Relaxed structures from a DFT study of monolayer BN on a polar monolayer of CuBiP2Se6; √7×√7 on 1×1 cells, rotated by 19°, the polar layer strained to fit

They can include metastable forms, forms that only their symmetry keeps from distorting, and reference structures, such as a clean host or a free molecule. Many lattices were held, and may come from another functional.

A free-standing sheet (1 Bi, 1 Cu, 2 P and 6 Se atoms), relaxed in r2SCAN+rVV10 with the lattice free:
10
Lattice="5.6794 -3.279 0 5.6794 3.279 0 0 0 18" pbc="T T F"
Se 5.393 -1.201 7.214
Se 1.943 -0.791 7.214
Se 4.023 1.992 7.214
P 0 0 7.8
Bi 7.573 0 8.701
P 0 0 10.068
Cu 3.786 0 10.272
Se 7.458 -2.165 10.789
Se 9.505 0.984 10.789
Se 5.754 1.182 10.789

A free-standing sheet (1 Bi, 1 Cu, 2 P and 6 Se atoms), relaxed in r2SCAN+rVV10:
10
Lattice="5.7234 -3.3044 0 5.7234 3.3044 0 0 0 18" pbc="T T F"
Se 5.457 -1.221 7.219
Se 1.937 -0.811 7.219
Se 4.052 2.032 7.219
P 0 0 7.804
Bi 7.631 0 8.711
P 0 0 10.066
Cu 3.816 0 10.262
Se 7.517 -2.202 10.778
Se 9.595 1.002 10.778
Se 5.781 1.2 10.778

A free-standing sheet (1 Bi, 1 Cu, 2 P and 6 Se atoms), relaxed in rev-vdW-DF2 with the lattice free:
10
Lattice="5.6918 -3.2862 0 5.6918 3.2862 0 0 0 18" pbc="T T F"
Se 5.347 -1.18 7.21
Se 1.996 -0.754 7.21
Se 4.041 1.935 7.21
P 0 0 7.771
Bi 7.589 0 8.668
P 0 0 10.059
Cu 3.795 0 10.309
Se 7.475 -2.129 10.799
Se 9.49 0.965 10.799
Se 5.803 1.164 10.799

A free-standing sheet (1 Bi, 1 Cu, 2 P and 6 Se atoms), relaxed in rev-vdW-DF2:
10
Lattice="5.7482 -3.3187 0 5.7482 3.3187 0 0 0 18" pbc="T T F"
Se 5.426 -1.207 7.214
Se 1.99 -0.777 7.214
Se 4.08 1.984 7.214
P 0 0 7.773
Bi 7.664 0 8.675
P 0 0 10.055
Cu 3.832 0 10.296
Se 7.55 -2.174 10.782
Se 9.604 0.989 10.782
Se 5.838 1.186 10.782

A free-standing sheet (7 B, 1 Bi, 1 Cu, 7 N, 2 P and 6 Se atoms), loosely relaxed in rev-vdW-DF2:
24
Lattice="5.7482 -3.3187 0 5.7482 3.3187 0 0 0 21" pbc="T T F"
Se 5.998 -1.339 6.988
Se 9.657 -0.774 6.988
Se 7.338 2.113 6.988
P 7.664 0 7.543
Bi 3.832 0 8.442
P 7.664 0 9.825
Cu 0 0 10.087
Se 7.76 -2.133 10.553
Se 5.769 0.984 10.553
Se 9.464 1.149 10.553
N 6.843 -2.371 14.025
B 4.105 -1.422 14.014
N 2.737 -0.948 14.012
B 6.569 -0.948 14.008
N 5.2 -0.475 14.012
B 9.033 -0.474 14.008
B 0 0 14.028
N 7.664 0 13.996
B 2.464 0.475 14.014
N 10.128 0.474 14.025
B 4.927 0.948 14.014
N 3.559 1.422 14.012
B 7.39 1.423 14.008
N 6.022 1.897 14.025

A free-standing sheet (7 B, 1 Bi, 1 Cu, 7 N, 2 P and 6 Se atoms), loosely relaxed in rev-vdW-DF2:
24
Lattice="5.7482 -3.3187 0 5.7482 3.3187 0 0 0 21" pbc="T T F"
Se 5.999 -1.339 6.977
Se 9.656 -0.772 6.977
Se 7.337 2.111 6.977
P 7.664 0 7.536
Bi 3.832 0 8.427
P 7.664 0 9.821
Cu 0 0 10.07
Se 7.761 -2.138 10.541
Se 5.764 0.985 10.541
Se 9.467 1.153 10.541
B 6.843 -2.37 14.017
N 5.474 -1.896 14.007
N 7.938 -1.422 14.047
B 2.738 -0.949 14.019
N 1.369 -0.474 14.007
B 5.201 -0.473 14.019
N 3.832 0 14.005
N 6.296 0.474 14.047
B 10.127 0.474 14.017
N 8.759 0.948 14.047
B 3.557 1.422 14.019
B 6.022 1.896 14.017
N 4.653 2.37 14.007
B 7.664 0 14.052

A free-standing sheet (7 B, 1 Bi, 1 Cu, 7 N, 2 P and 6 Se atoms), loosely relaxed in rev-vdW-DF2:
24
Lattice="5.7482 -3.3187 0 5.7482 3.3187 0 0 0 21" pbc="T T F"
Se 5.999 -1.339 6.978
Se 9.656 -0.772 6.978
Se 7.337 2.111 6.978
P 7.664 0 7.536
Bi 3.832 0 8.428
P 7.664 0 9.821
Cu 0 0 10.073
Se 7.761 -2.138 10.541
Se 5.764 0.985 10.541
Se 9.467 1.153 10.541
N 5.474 -1.896 14.004
B 4.105 -1.423 14.017
N 7.938 -1.422 14.046
B 6.57 -0.947 14.035
N 1.369 -0.474 14.004
B 9.032 -0.474 14.035
B 0 0 14.002
N 3.832 0 14.01
B 2.464 0.475 14.017
N 6.296 0.474 14.046
B 4.928 0.948 14.017
N 8.759 0.948 14.046
B 7.391 1.421 14.035
N 4.653 2.37 14.004

A free-standing sheet (7 B, 1 Bi, 1 Cu, 7 N, 2 P and 6 Se atoms), loosely relaxed in rev-vdW-DF2:
24
Lattice="5.7482 -3.3187 0 5.7482 3.3187 0 0 0 21" pbc="T T F"
Se 5.997 -1.339 6.999
Se 9.657 -0.775 6.999
Se 7.338 2.113 6.999
P 7.664 0 7.553
Bi 3.832 0 8.456
P 7.664 0 9.833
Cu 0 0 10.12
Se 7.764 -2.13 10.57
Se 5.77 0.979 10.57
Se 9.459 1.152 10.57
B 6.843 -2.37 13.995
N 4.107 -1.422 14.015
B 2.738 -0.949 14.008
N 6.569 -0.948 13.995
B 5.201 -0.473 14.008
N 9.033 -0.474 13.995
N 0 0 13.984
B 7.664 0 13.992
N 2.463 0.473 14.015
B 10.127 0.474 13.995
N 4.926 0.949 14.015
B 3.558 1.422 14.008
N 7.391 1.422 13.995
B 6.022 1.896 13.995

A free-standing sheet (7 B, 1 Bi, 1 Cu, 7 N, 2 P and 6 Se atoms), loosely relaxed in rev-vdW-DF2:
24
Lattice="5.7482 -3.3187 0 5.7482 3.3187 0 0 0 21" pbc="T T F"
Se 5.998 -1.339 6.985
Se 9.657 -0.774 6.985
Se 7.338 2.112 6.985
P 7.664 0 7.541
Bi 3.832 0 8.439
P 7.664 0 9.823
Cu 0 0 10.082
Se 7.76 -2.134 10.55
Se 5.768 0.984 10.55
Se 9.464 1.15 10.55
N 6.843 -2.371 14.032
B 5.475 -1.897 14.028
B 7.938 -1.423 14.012
N 2.737 -0.948 14.016
B 1.368 -0.474 14.028
N 5.2 -0.475 14.016
B 3.832 0 14.014
N 7.664 0 14.004
B 6.295 0.474 14.012
N 10.128 0.474 14.032
B 8.759 0.949 14.012
N 3.559 1.422 14.016
N 6.022 1.897 14.032
B 4.653 2.371 14.028

A free-standing sheet (7 B, 1 Bi, 1 Cu, 7 N, 2 P and 6 Se atoms), relaxed in r2SCAN+rVV10:
24
Lattice="5.7234 -3.3044 0 5.7234 3.3044 0 0 0 21" pbc="T T F"
Se 5.964 -1.277 6.995
Se 9.571 -0.805 6.995
Se 7.359 2.083 6.995
P 7.631 0 7.578
Bi 3.816 0 8.472
P 7.631 0 9.842
Cu 0 0 10.143
Se 7.709 -2.104 10.56
Se 5.77 0.984 10.56
Se 9.414 1.12 10.56
B 5.451 -1.887 13.998
N 4.089 -1.416 14.017
B 7.904 -1.416 14.002
N 6.541 -0.944 14.001
B 1.363 -0.472 13.998
N 8.994 -0.472 14.001
N 0 0 13.982
B 3.816 0 14.018
N 2.453 0.472 14.017
B 6.268 0.472 14.002
N 4.905 0.944 14.017
B 8.722 0.944 14.002
N 7.359 1.416 14.001
B 4.633 2.36 13.998

A free-standing sheet (7 B, 1 Bi, 1 Cu, 7 N, 2 P and 6 Se atoms), loosely relaxed in rev-vdW-DF2:
24
Lattice="5.7482 -3.3187 0 5.7482 3.3187 0 0 0 21" pbc="T T F"
Se 3.922 -2.133 6.963
Se 1.94 0.989 6.963
Se 5.634 1.144 6.963
Cu 7.664 0 7.451
P 3.832 0 7.693
Bi 0 0 9.067
P 3.832 0 9.978
Se 9.256 -1.201 10.527
Se 5.828 -0.778 10.527
Se 7.909 1.979 10.527
N 6.843 -2.37 14.017
B 4.105 -1.422 14.047
B 6.568 -0.948 14.029
B 9.033 -0.475 14.029
B 0 0 14.014
N 7.664 0 14.019
B 2.464 0.474 14.047
N 10.128 0.474 14.017
B 4.927 0.947 14.047
B 7.391 1.423 14.029
N 6.022 1.896 14.017
N 2.737 -0.948 14.058
N 5.2 -0.474 14.058
N 3.559 1.422 14.058

A free-standing sheet (7 B, 1 Bi, 1 Cu, 7 N, 2 P and 6 Se atoms), loosely relaxed in rev-vdW-DF2:
24
Lattice="5.7482 -3.3187 0 5.7482 3.3187 0 0 0 21" pbc="T T F"
Se 3.923 -2.133 6.974
Se 1.939 0.988 6.974
Se 5.634 1.145 6.974
Cu 7.664 0 7.46
P 3.832 0 7.701
Bi 0 0 9.082
P 3.832 0 9.985
Se 9.251 -1.204 10.536
Se 5.828 -0.773 10.536
Se 7.913 1.977 10.536
B 6.843 -2.371 14.037
N 5.474 -1.897 14.043
N 7.937 -1.422 14.025
B 2.737 -0.948 14.022
N 1.368 -0.474 14.043
B 5.201 -0.475 14.022
N 3.832 0 14.014
B 7.664 0 14.026
N 6.296 0.475 14.025
B 10.128 0.474 14.037
N 8.759 0.948 14.025
B 3.559 1.423 14.022
B 6.022 1.897 14.037
N 4.654 2.371 14.043

A free-standing sheet (7 B, 1 Bi, 1 Cu, 7 N, 2 P and 6 Se atoms), loosely relaxed in rev-vdW-DF2:
24
Lattice="5.7482 -3.3187 0 5.7482 3.3187 0 0 0 21" pbc="T T F"
Se 3.923 -2.133 6.975
Se 1.939 0.988 6.975
Se 5.634 1.145 6.975
Cu 7.664 0 7.461
P 3.832 0 7.703
Bi 0 0 9.083
P 3.832 0 9.988
Se 9.251 -1.204 10.538
Se 5.828 -0.772 10.538
Se 7.913 1.976 10.538
N 5.474 -1.897 14.039
B 4.107 -1.423 14.02
N 7.937 -1.422 14.022
B 6.569 -0.948 14.026
N 1.368 -0.474 14.039
B 9.033 -0.475 14.026
B 0 0 14.042
N 3.832 0 14.006
B 2.463 0.474 14.02
N 6.296 0.475 14.022
B 4.927 0.949 14.02
N 8.759 0.948 14.022
B 7.391 1.423 14.026
N 4.654 2.371 14.039

A free-standing sheet (7 B, 1 Bi, 1 Cu, 7 N, 2 P and 6 Se atoms), loosely relaxed in rev-vdW-DF2:
24
Lattice="5.7482 -3.3187 0 5.7482 3.3187 0 0 0 21" pbc="T T F"
Se 3.924 -2.135 6.983
Se 1.937 0.988 6.983
Se 5.636 1.147 6.983
Cu 7.664 0 7.472
P 3.832 0 7.706
Bi 0 0 9.095
P 3.832 0 9.987
Se 9.254 -1.208 10.552
Se 5.823 -0.773 10.552
Se 7.915 1.981 10.552
B 6.843 -2.371 14.016
N 4.106 -1.422 14.017
B 2.737 -0.948 14.02
N 6.57 -0.948 14.037
B 5.201 -0.474 14.02
N 9.033 -0.473 14.037
N 0 0 14.001
B 7.664 0 14.042
N 2.464 0.474 14.017
B 10.128 0.474 14.016
N 4.927 0.948 14.017
B 3.559 1.423 14.02
N 7.39 1.422 14.037
B 6.022 1.896 14.016

A free-standing sheet (7 B, 1 Bi, 1 Cu, 7 N, 2 P and 6 Se atoms), loosely relaxed in rev-vdW-DF2:
24
Lattice="5.7482 -3.3187 0 5.7482 3.3187 0 0 0 21" pbc="T T F"
Se 3.922 -2.132 6.966
Se 1.941 0.989 6.966
Se 5.634 1.144 6.966
Cu 7.664 0 7.454
P 3.832 0 7.696
Bi 0 0 9.069
P 3.832 0 9.98
Se 9.256 -1.201 10.53
Se 5.828 -0.778 10.53
Se 7.909 1.979 10.53
N 6.843 -2.37 14.014
B 5.474 -1.896 14.025
B 7.939 -1.423 14.029
B 1.369 -0.474 14.025
N 7.664 0 14.014
B 6.295 0.474 14.029
N 10.127 0.474 14.014
B 8.759 0.949 14.029
N 6.022 1.896 14.014
B 4.653 2.37 14.025
N 2.738 -0.948 14.056
N 5.2 -0.474 14.056
B 3.832 0 14.062
N 3.559 1.422 14.056

A free-standing sheet (7 B, 1 Bi, 1 Cu, 7 N, 2 P and 6 Se atoms), relaxed in r2SCAN+rVV10:
24
Lattice="5.7234 -3.3044 0 5.7234 3.3044 0 0 0 21" pbc="T T F"
Se 3.876 -2.106 6.981
Se 1.961 1.001 6.981
Se 5.61 1.105 6.981
Cu 7.631 0 7.494
P 3.816 0 7.691
Bi 0 0 9.052
P 3.816 0 9.953
Se 9.27 -1.222 10.541
Se 5.754 -0.808 10.541
Se 7.87 2.03 10.541
B 5.451 -1.888 14.008
N 4.088 -1.416 14.013
B 7.904 -1.416 14.024
N 6.542 -0.945 14.029
B 1.363 -0.472 14.008
N 8.994 -0.471 14.029
N 0 0 13.996
B 3.816 0 14.011
N 2.453 0.472 14.013
B 6.268 0.472 14.024
N 4.906 0.944 14.013
B 8.721 0.944 14.024
N 7.358 1.416 14.029
B 4.633 2.36 14.008

A free-standing sheet (7 B, 1 Bi, 1 Cu, 7 N, 2 P and 6 Se atoms), relaxed in rev-vdW-DF2:
24
Lattice="5.7482 -3.3187 0 5.7482 3.3187 0 0 0 21" pbc="T T F"
Se 5.998 -1.339 7.009
Se 9.657 -0.773 7.009
Se 7.337 2.112 7.009
P 7.664 0 7.564
Bi 3.832 0 8.46
P 7.664 0 9.846
Cu 0 0 10.161
Se 7.769 -2.131 10.581
Se 5.766 0.975 10.581
Se 9.458 1.156 10.581
B 5.475 -1.896 13.994
N 4.106 -1.422 14.009
B 7.938 -1.423 13.996
N 6.569 -0.948 13.994
B 1.369 -0.475 13.994
N 9.033 -0.474 13.994
N 0 0 13.982
B 3.832 0 14.011
N 2.463 0.473 14.009
B 6.295 0.474 13.996
N 4.926 0.949 14.009
B 8.759 0.948 13.996
N 7.391 1.422 13.994
B 4.653 2.37 13.994

A free-standing sheet (7 B, 1 Bi, 1 Cu, 7 N, 2 P and 6 Se atoms), relaxed in rev-vdW-DF2:
24
Lattice="5.7482 -3.3187 0 5.7482 3.3187 0 0 0 21" pbc="T T F"
Se 3.924 -2.135 6.99
Se 1.937 0.988 6.99
Se 5.635 1.147 6.99
Cu 7.664 0 7.477
P 3.832 0 7.714
Bi 0 0 9.101
P 3.832 0 9.995
Se 9.254 -1.207 10.558
Se 5.824 -0.773 10.558
Se 7.915 1.981 10.558
B 5.474 -1.896 14.004
N 4.106 -1.422 14.008
B 7.938 -1.422 14.021
N 6.57 -0.949 14.026
B 1.369 -0.474 14.004
N 9.033 -0.473 14.026
N 0 0 13.991
B 3.832 0 14.006
N 2.464 0.474 14.008
B 6.295 0.474 14.021
N 4.927 0.948 14.008
B 8.759 0.949 14.021
N 7.39 1.422 14.026
B 4.653 2.37 14.004

A free-standing sheet (1 Bi, 1 Cu, 2 P and 6 Se atoms), relaxed in optB86b-vdW with the lattice free:
10
Lattice="5.6821 -3.2806 0 5.6821 3.2806 0 0 0 18" pbc="T T F"
Se 5.334 -1.175 7.218
Se 1.998 -0.751 7.218
Se 4.033 1.926 7.218
P 0 0 7.775
Bi 7.576 0 8.676
P 0 0 10.06
Cu 3.788 0 10.273
Se 7.466 -2.127 10.799
Se 9.474 0.968 10.799
Se 5.789 1.159 10.799

A free-standing sheet (1 Bi, 1 Cu, 2 P and 6 Se atoms), relaxed in optB86b-vdW:
10
Lattice="5.7516 -3.3207 0 5.7516 3.3207 0 0 0 18" pbc="T T F"
Se 5.432 -1.207 7.22
Se 1.991 -0.78 7.22
Se 4.081 1.987 7.22
P 0 0 7.775
Bi 7.669 0 8.684
P 0 0 10.053
Cu 3.834 0 10.252
Se 7.56 -2.183 10.776
Se 9.614 0.997 10.776
Se 5.833 1.186 10.776

A free-standing sheet (7 B, 1 Bi, 1 Cu, 7 N, 2 P and 6 Se atoms), relaxed in optB86b-vdW:
24
Lattice="5.7516 -3.3207 0 5.7516 3.3207 0 0 0 21" pbc="T T F"
Se 6 -1.337 7.017
Se 9.661 -0.776 7.017
Se 7.345 2.114 7.017
P 7.669 0 7.569
Bi 3.834 0 8.468
P 7.669 0 9.848
Cu 0 0 10.15
Se 7.769 -2.132 10.581
Se 5.772 0.979 10.581
Se 9.465 1.153 10.581
B 5.478 -1.897 13.983
N 4.109 -1.423 14
B 7.943 -1.424 13.985
N 6.573 -0.948 13.983
B 1.37 -0.475 13.983
N 9.038 -0.474 13.983
N 0 0 13.97
B 3.834 0 14.002
N 2.465 0.473 14
B 6.299 0.475 13.985
N 4.929 0.949 14
B 8.765 0.949 13.985
N 7.395 1.423 13.983
B 4.655 2.372 13.983

A free-standing sheet (7 B, 1 Bi, 1 Cu, 7 N, 2 P and 6 Se atoms), relaxed in optB86b-vdW:
24
Lattice="5.7516 -3.3207 0 5.7516 3.3207 0 0 0 21" pbc="T T F"
Se 3.918 -2.136 7.002
Se 1.943 0.996 7.002
Se 5.643 1.14 7.002
Cu 7.669 0 7.525
P 3.834 0 7.722
Bi 0 0 9.099
P 3.834 0 10
Se 9.262 -1.208 10.558
Se 5.826 -0.776 10.558
Se 7.918 1.984 10.558
B 5.478 -1.897 13.993
N 4.108 -1.423 13.997
B 7.943 -1.423 14.012
N 6.574 -0.949 14.017
B 1.37 -0.474 13.993
N 9.038 -0.473 14.017
N 0 0 13.979
B 3.834 0 13.996
N 2.465 0.475 13.997
B 6.299 0.474 14.012
N 4.93 0.949 13.997
B 8.764 0.949 14.012
N 7.394 1.423 14.017
B 4.656 2.372 13.993
